Relaxed point defects in BiInS (C2/m)

Each is one defect in a periodic cell, named by the atoms that it adds and removes. Nearby atoms may have rearranged, and its site needn't be the most stable one. Unless it was free, the lattice is the bulk crystal's, which may come from another functional.

One S vacancy (Bi20In20S19), relaxed in r2SCAN+rVV10:
59
Lattice="-12.484 0 -0.1124 2.8084 10.2107 7.0631 -18.1007 0 -14.2387" pbc="T T T"
In -28.445 0 -13.737
Bi -17.508 0 -11.202
Bi -23.971 2.006 -11.143
Bi -17.72 4.051 -11.107
Bi -21.921 4.092 -10.351
Bi -21.859 0 -10.317
Bi -15.571 2.105 -10.244
S -26.007 8.163 -8.238
S -19.657 2.058 -8.132
S -19.717 6.125 -8.083
S -13.416 0 -8.045
S -13.432 4.115 -8.04
In -23.344 4.15 -7.87
In -10.842 0 -7.752
In -17.082 2.051 -7.821
In -17.129 6.132 -7.831
In -23.425 8.404 -7.843
In -19.71 0 -6.599
In -19.727 8.183 -6.552
In -13.47 2.058 -6.498
In -19.723 4.07 -6.53
In -13.475 6.18 -6.512
S -23.383 6.246 -6.359
S -17.142 0 -6.271
S -17.146 4.097 -6.26
S -17.149 8.171 -6.27
S -10.895 2.074 -6.218
Bi -8.719 0 -4.058
Bi -14.951 2.039 -4.058
Bi -21.162 8.205 -4.08
Bi -8.705 4.065 -3.953
Bi -14.911 6.16 -4.044
Bi -19.112 6.119 -3.287
Bi -12.87 0 -3.243
Bi -12.874 4.075 -3.227
Bi -12.762 8.105 -3.181
Bi -6.648 2.006 -3.143
S -10.715 2.048 -1.063
S -16.849 8.153 -1.069
S -10.623 6.096 -0.977
S -4.38 0 -0.949
S -4.424 4.086 -0.908
In -14.321 4.078 -0.768
In -14.274 8.16 -0.758
In -1.788 0 -0.651
In -8.133 1.807 -0.668
In -8.052 6.06 -0.695
In -4.435 2.027 0.624
In -10.666 4.031 0.551
In -4.431 6.141 0.646
In -10.662 8.153 0.565
S -8.091 3.965 0.816
S -14.337 6.113 0.803
S -8.087 8.137 0.845
S -1.857 2.039 0.906
Bi -12.142 8.172 3.005
Bi -5.896 6.146 3.11
Bi -10.066 6.135 3.836
Bi -3.839 8.205 3.92

One S vacancy (Bi16In16S15, charge +2), relaxed in HSE06:
47
Lattice="3.4336 -8.1686 -7.0069 3.4336 8.1686 -7.0069 9.0504 0 7.1193" pbc="T T T"
Bi 7.178 0.006 -10.902
S 5.279 -2.045 -7.92
S 5.303 2.054 -7.929
S 5.437 -6.096 -7.826
S 11.512 -0.011 -7.79
In 7.873 1.917 -7.656
In 7.852 -1.941 -7.646
In 14.038 -0.016 -7.506
In 5.185 0.012 -6.403
In 5.285 -4.008 -6.306
In 5.33 4.039 -6.337
In 11.483 -2.057 -6.227
In 11.489 2.039 -6.23
S 7.868 -3.969 -6.071
S 7.909 3.946 -6.077
S 7.768 -0.005 -6.021
Bi 3.848 -4.069 -3.858
Bi 3.79 -0.006 -3.909
Bi 3.844 4.098 -3.914
Bi 10.059 -6.176 -3.756
Bi 10.065 -2.014 -3.761
Bi 10.04 1.992 -3.782
Bi 10.019 6.18 -3.774
Bi 5.992 -1.95 -3.204
Bi 5.962 1.962 -3.197
Bi 5.882 -6.177 -3.113
Bi 5.875 6.178 -3.095
Bi 12.091 -4.095 -2.968
Bi 12.049 4.085 -2.998
Bi 12.141 0.003 -2.944
In 4.507 2.486 -0.852
S 8.049 -4.078 -0.757
In 4.611 -2.47 -0.812
S 2.102 -2.029 -0.818
S 8.093 0.004 -0.788
S 8.042 4.066 -0.762
In 10.623 -4.079 -0.522
In 10.658 -0.002 -0.509
In 10.618 4.066 -0.531
In 1.336 0.003 0.448
In 8.063 -2.02 0.777
In 8.07 2.027 0.783
S 10.625 -6.118 1.031
S 10.619 -2.046 1.039
S 10.632 2.045 1.037
S 10.621 6.096 1.034
Bi 8.711 -0.027 4.069

One S vacancy (Bi16In16S15, charge +1, atomic moments summing to 0.5 μB), relaxed in HSE06:
47
Lattice="3.4336 -8.1686 -7.0069 3.4336 8.1686 -7.0069 9.0504 0 7.1193" pbc="T T T"
Bi 7.417 -0.013 -10.815
S 5.188 -6.137 -7.869
S 5.301 -2.104 -7.88
S 5.319 2.051 -7.895
S 5.23 6.104 -7.884
S 11.511 0.019 -7.839
In 7.873 -2.101 -7.586
In 14.066 0.019 -7.577
In 7.887 2.033 -7.578
In 5.248 -0.018 -6.397
In 5.27 -4.094 -6.28
In 11.495 -2.031 -6.299
In 11.494 2.064 -6.283
In 5.273 4.049 -6.301
S 7.824 -4.194 -6.088
S 7.797 -0.032 -6.056
S 7.826 4.143 -6.091
Bi 3.709 -0.022 -3.986
Bi 10.027 -6.159 -3.868
Bi 3.835 -4.126 -3.805
Bi 10.037 -2.007 -3.849
Bi 10.037 2.04 -3.829
Bi 3.837 4.091 -3.821
Bi 10.029 6.181 -3.846
Bi 12.056 -4.091 -3.062
Bi 5.84 -1.957 -3.113
Bi 5.828 1.919 -3.104
Bi 5.978 -6.081 -2.99
Bi 12.113 0.004 -3.039
Bi 12.068 4.118 -3.048
Bi 5.971 6.042 -2.996
S 8.11 0.009 -0.861
S 8.058 -4.059 -0.816
S 8.08 4.089 -0.837
In 10.63 -4.076 -0.592
In 4.367 -1.974 -0.628
In 10.671 0.005 -0.58
In 4.328 1.906 -0.625
In 10.649 4.1 -0.572
In 1.709 -0.023 0.605
In 8.062 -2.006 0.709
In 8.067 2.042 0.692
S 10.629 -6.102 0.972
S 10.633 -2.041 0.962
S 10.637 2.053 0.966
S 10.627 6.14 0.975
Bi 8.676 0.01 3.991

One S vacancy (Bi16In16S15), relaxed in HSE06:
47
Lattice="3.4336 -8.1686 -7.0069 3.4336 8.1686 -7.0069 9.0504 0 7.1193" pbc="T T T"
Bi 7.48 -0.016 -10.954
S 5.16 -6.112 -7.897
S 5.308 2.054 -7.866
S 5.18 6.082 -7.92
S 5.295 -2.099 -7.849
S 11.547 0.026 -7.841
In 7.855 -2.12 -7.588
In 7.868 2.073 -7.584
In 14.125 0.018 -7.542
In 5.27 -0.015 -6.36
In 5.268 -4.137 -6.289
In 11.488 -2.023 -6.312
In 11.49 2.06 -6.287
In 5.274 4.099 -6.312
S 7.827 -4.226 -6.089
S 7.817 -0.021 -6.074
S 7.827 4.191 -6.098
Bi 3.742 -0.008 -3.956
Bi 10.022 -6.182 -3.868
Bi 10 -2.004 -3.878
Bi 3.828 -4.124 -3.823
Bi 10.029 2.077 -3.835
Bi 3.851 4.08 -3.828
Bi 10.049 6.194 -3.827
Bi 12.029 -4.069 -3.078
Bi 5.808 -1.998 -3.051
Bi 12.087 0.009 -3.052
Bi 5.96 -6.082 -2.996
Bi 5.826 1.951 -3.034
Bi 12.084 4.111 -3.024
Bi 5.961 6.05 -2.993
S 8.102 -0.003 -0.853
S 8.057 -4.057 -0.816
S 8.094 4.082 -0.829
In 10.629 -4.081 -0.595
In 4.321 -1.84 -0.585
In 10.667 0 -0.578
In 4.305 1.803 -0.582
In 10.661 4.098 -0.55
In 2.153 -0.021 0.631
In 8.057 -2.017 0.719
In 8.056 2.034 0.695
S 10.624 -6.093 0.983
S 10.632 -2.044 0.96
S 10.628 2.042 0.973
S 10.616 6.136 0.998
Bi 8.696 0.026 4.01

One S vacancy (Bi16In16S15, charge -1, atomic moments summing to 0.6 μB), loosely relaxed in HSE06:
47
Lattice="3.4336 -8.1686 -7.0069 3.4336 8.1686 -7.0069 9.0504 0 7.1193" pbc="T T T"
Bi 7.463 -0.023 -11.042
S 5.085 -6.054 -8.02
S 5.237 -2.035 -7.884
S 5.242 2.058 -7.867
S 11.528 0.025 -7.846
In 7.799 -2.095 -7.613
In 14.112 0.012 -7.554
In 7.81 2.024 -7.637
In 5.182 -4.126 -6.388
In 11.463 -2.025 -6.318
In 5.238 0.003 -6.32
In 11.472 2.051 -6.282
In 5.322 4.129 -6.322
S 7.748 -4.124 -6.074
S 7.801 -0.025 -6.102
S 7.848 3.952 -6.011
Bi 10.019 -6.192 -3.876
Bi 3.778 -4.094 -3.889
Bi 9.972 -2.014 -3.885
Bi 3.776 -0.037 -3.868
Bi 3.811 4.082 -3.881
Bi 10.05 2.054 -3.812
Bi 10.037 6.152 -3.841
Bi 5.884 -6.073 -3.057
Bi 12.013 -4.073 -3.074
Bi 5.835 -2.077 -3.119
Bi 12.095 -0.029 -3.045
Bi 5.776 2.008 -2.972
Bi 12.104 4.104 -3.001
Bi 5.908 6.049 -3.018
S 1.985 -2.026 -0.865
S 8.108 0.007 -0.885
S 8.054 -4.081 -0.823
S 8.097 4.085 -0.838
In 10.624 -4.083 -0.58
In 10.672 -0.008 -0.576
In 4.289 1.824 -0.467
In 10.667 4.097 -0.537
In 4.63 -1.929 -0.392
In 2.243 0.087 0.609
In 7.994 -2.011 0.675
In 8.038 2.031 0.675
S 10.605 -6.11 0.978
S 10.583 -2.046 0.964
S 10.608 2.035 0.974
S 10.593 6.142 0.999
Bi 8.684 -0.007 4.002

One S vacancy (Bi16In16S15, charge -2), loosely relaxed in HSE06:
47
Lattice="3.4336 -8.1686 -7.0069 3.4336 8.1686 -7.0069 9.0504 0 7.1193" pbc="T T T"
Bi 7.574 -0.03 -11.251
S 5.282 -2.009 -8.035
S 5.264 2.015 -8.005
In 7.838 -2.115 -7.765
In 7.835 1.962 -7.82
S 11.493 0.05 -7.698
In 14.083 0.064 -7.416
In 5.183 -4.152 -6.611
In 5.407 4.097 -6.467
In 5.289 -0.02 -6.414
S 7.868 -0.056 -6.263
S 7.767 -4.104 -6.2
In 11.443 -1.997 -6.175
In 11.408 2.07 -6.117
S 7.899 3.795 -6.129
S 14.001 -1.982 -5.865
S 13.978 2.096 -5.873
Bi 3.783 -4.092 -4.119
Bi 3.866 4.069 -4.028
Bi 3.873 -0.034 -3.939
Bi 9.876 -1.999 -3.783
Bi 9.99 -6.193 -3.735
Bi 10.062 2.107 -3.593
Bi 10.043 6.097 -3.554
Bi 5.915 -2.173 -3.369
Bi 5.917 -6.015 -3.222
Bi 5.982 6.021 -3.151
Bi 5.885 2.042 -3.119
Bi 11.923 -4.043 -2.887
Bi 12.03 -0.069 -2.862
Bi 12.172 4.111 -2.79
S 1.762 2.106 -1.233
S 2.26 -2.027 -0.959
S 8.065 0.132 -0.822
S 7.959 -4.11 -0.685
S 8.105 4.131 -0.702
In 4.893 -2.107 -0.551
In 4.4 1.876 -0.609
In 10.498 -4 -0.386
In 10.581 -0.028 -0.392
In 10.683 4.106 -0.355
In 2.454 0.116 0.471
In 7.524 -1.92 0.711
In 8.001 2.078 0.801
S 10.304 -2.003 1.142
S 10.568 2.036 1.146
Bi 8.668 0.005 4.153
